Relaxed point defects in YScS3 (Pnma)

Each is one defect in a periodic cell, named by the atoms that it adds and removes. Nearby atoms may have rearranged, and its site needn't be the most stable one. Unless it was free, the lattice is the bulk crystal's, which may come from another functional.

Br in place of one S atom (BrS71Sc24Y24, charge +1), relaxed in r2SCAN+rVV10:
120
Lattice="6.9992 -9.4715 -6.3528 -6.9992 -9.4715 -6.3528 0 9.4715 -12.7056" pbc="T T T"
S -0.319 -7.111 -23.171
Sc 0.007 -9.483 -22.233
Sc 0.006 -4.741 -22.236
S 2.224 -5.391 -21.115
S -1.285 -8.814 -20.175
S -1.281 -5.421 -20.174
S -3.132 -2.441 -20.047
S 3.843 -2.362 -19.976
Y 0.711 -7.117 -19.313
Sc -3.5 -4.781 -19.056
Sc -3.502 -0.182 -19.145
Sc 3.485 -0.002 -19.052
Sc 3.487 -4.703 -19.031
Y -0.715 -11.856 -18.812
Y -0.694 -2.413 -18.805
S 3.198 -7.108 -18.191
S 1.276 -10.143 -17.957
S -5.695 -0.674 -17.953
S 1.27 -0.666 -17.96
S 1.295 -4.075 -17.933
S -2.208 -10.149 -16.997
S -2.21 -4.102 -16.998
S 4.786 -4.06 -16.975
S -2.214 -0.717 -17.038
S 4.793 -0.663 -16.993
S -0.329 -7.114 -16.803
S -0.414 2.362 -16.772
Y -4.2 -2.4 -16.128
Y 2.786 -2.353 -16.124
Sc -0.008 -14.209 -15.896
Sc -0.004 -9.48 -15.879
Sc 0 -4.748 -15.871
Sc -0.014 -0.023 -15.895
Y -2.785 -7.113 -15.63
Y 4.21 -7.107 -15.642
Y 4.212 2.348 -15.637
Y -2.718 2.37 -15.333
S 0.348 -11.851 -14.963
S -6.658 -2.375 -14.969
S 0.327 -2.377 -14.96
S 2.21 -8.799 -14.782
S -4.784 -5.406 -14.779
S 2.213 -5.409 -14.777
S 2.208 0.646 -14.787
S -4.773 0.652 -14.769
S 2.205 4.046 -14.782
S -1.311 -14.875 -13.833
S -1.286 -8.818 -13.813
S -1.289 -5.415 -13.812
S 5.708 -5.405 -13.819
S -1.263 0.618 -13.774
S -1.255 4.114 -13.764
S -3.156 -2.383 -13.619
S 3.836 -2.377 -13.627
Y 0.614 -16.579 -13.007
Y 0.707 -7.11 -12.966
Y 0.726 2.353 -12.958
Sc -3.495 -9.478 -12.714
Sc 3.494 -9.44 -12.705
Sc -3.497 -4.751 -12.708
Sc 3.495 -4.739 -12.712
Sc -3.513 -0.039 -12.686
Sc 3.5 -0.019 -12.713
Y -0.711 -11.837 -12.455
Y -0.703 -2.386 -12.439
Y -0.704 7.094 -12.449
S -3.844 -7.114 -11.798
S 3.156 -7.099 -11.786
S 3.168 2.344 -11.789
S 1.301 -13.544 -11.602
S 1.29 -10.141 -11.597
S -5.713 -4.083 -11.602
S 1.286 -4.083 -11.59
S 1.29 -0.676 -11.596
S 1.299 5.395 -11.599
S -2.201 -13.561 -10.654
S -2.219 -10.145 -10.637
S 4.782 -10.122 -10.641
S -2.221 -4.088 -10.631
S 4.783 -4.079 -10.639
S -2.21 -0.677 -10.632
S -0.335 -7.112 -10.452
S -0.336 2.363 -10.456
Y -4.214 -11.872 -9.841
Y 2.791 -11.826 -9.774
Y -4.222 -2.368 -9.83
Y 2.789 -2.371 -9.788
Sc -0.007 -9.475 -9.53
Sc -0.006 -4.748 -9.522
Sc 0.005 -0.003 -9.53
Sc 0.003 4.727 -9.532
Y -2.79 -7.106 -9.306
Y 4.195 -7.116 -9.285
S 0.331 -11.847 -8.617
S 0.334 -2.376 -8.616
S -4.799 -8.778 -8.395
S 2.199 -8.813 -8.416
S -4.8 -5.435 -8.394
S 2.195 -5.424 -8.414
S 2.213 0.661 -8.424
S -1.321 -8.807 -7.463
S 5.692 -8.821 -7.474
S -1.32 -5.421 -7.456
S -1.286 0.667 -7.464
S 3.829 -2.378 -7.268
S -3.134 -2.313 -7.333
Y 0.685 -7.116 -6.585
Y 0.704 2.37 -6.615
Sc 3.485 -4.746 -6.36
Sc -3.501 -4.571 -6.434
Y -0.692 -2.336 -6.105
S 3.145 -7.11 -5.429
Br -3.807 -7.112 -5.32
S 1.267 -4.089 -5.26
S 1.298 -0.666 -5.237
S -2.212 -4.034 -4.326
S -0.334 2.362 -4.09
Sc -0.009 -4.728 -3.185
Sc -0.003 -0.007 -3.184
S 0.354 -2.371 -2.259

Br in place of one S atom (BrS35Sc12Y12, atomic moments summing to 0.6 μB), relaxed in HSE06:
60
Lattice="6.9992 0 -6.3528 0 -9.4715 0 -6.9992 0 -12.7056" pbc="T T T"
S -2.204 -4.052 -17.024
S -2.201 -0.628 -17.018
S -0.339 -7.089 -16.834
Sc 0.017 -9.438 -15.858
Sc 0 -4.721 -15.889
Y -2.793 -7.115 -15.664
S 0.323 -2.345 -14.982
S 2.158 -5.371 -14.765
S 2.201 -8.77 -14.732
S -1.312 -8.733 -13.826
S -1.33 -5.4 -13.836
S -3.085 -2.372 -13.752
Y -6.387 -7.15 -13.017
Y 0.694 -7.019 -12.885
Sc -3.516 -4.602 -12.774
Sc -3.48 -0.14 -12.789
Sc 3.491 -4.712 -12.691
Sc 3.474 -0.047 -12.677
Y -0.666 -2.43 -12.433
S 3.187 -7.128 -11.832
Br -3.819 -7.112 -11.641
S 1.258 -4.15 -11.594
S -5.701 -4.031 -11.604
S 1.281 -0.719 -11.566
S -5.69 -0.641 -11.596
S -2.244 -4.072 -10.679
S -2.2 -0.737 -10.724
S -0.461 -7.122 -10.402
Y 2.776 -2.478 -9.816
Y -4.201 -2.365 -9.769
Sc -0.023 -4.741 -9.526
Sc -0.032 -0.013 -9.527
Y 4.199 -7.089 -9.31
Y -2.725 -6.989 -8.862
S 0.345 -2.361 -8.608
S 2.188 -8.762 -8.424
S 2.222 -5.386 -8.434
S 5.689 -8.831 -7.505
S 5.709 -5.431 -7.477
S -1.262 -8.82 -7.404
S -1.207 -5.292 -7.369
S -3.146 -2.355 -7.294
S 3.839 -2.365 -7.269
Y 0.724 -7.076 -6.617
Sc 3.475 -9.468 -6.385
Sc 3.509 -4.733 -6.376
Y -0.715 -2.444 -6.109
Y 6.29 -2.334 -6.1
S 3.167 -7.105 -5.453
S 1.286 -0.693 -5.258
S 1.324 -4.078 -5.218
S -2.214 -0.734 -4.287
S -2.189 -4.107 -4.245
S -0.317 -7.122 -4.082
Y 2.796 -2.341 -3.54
Sc 0.005 -4.736 -3.175
Sc -0.018 -0.034 -3.21
S 0.4 -2.377 -2.245
S 2.205 -8.795 -2.055
S 2.195 -5.486 -2.011
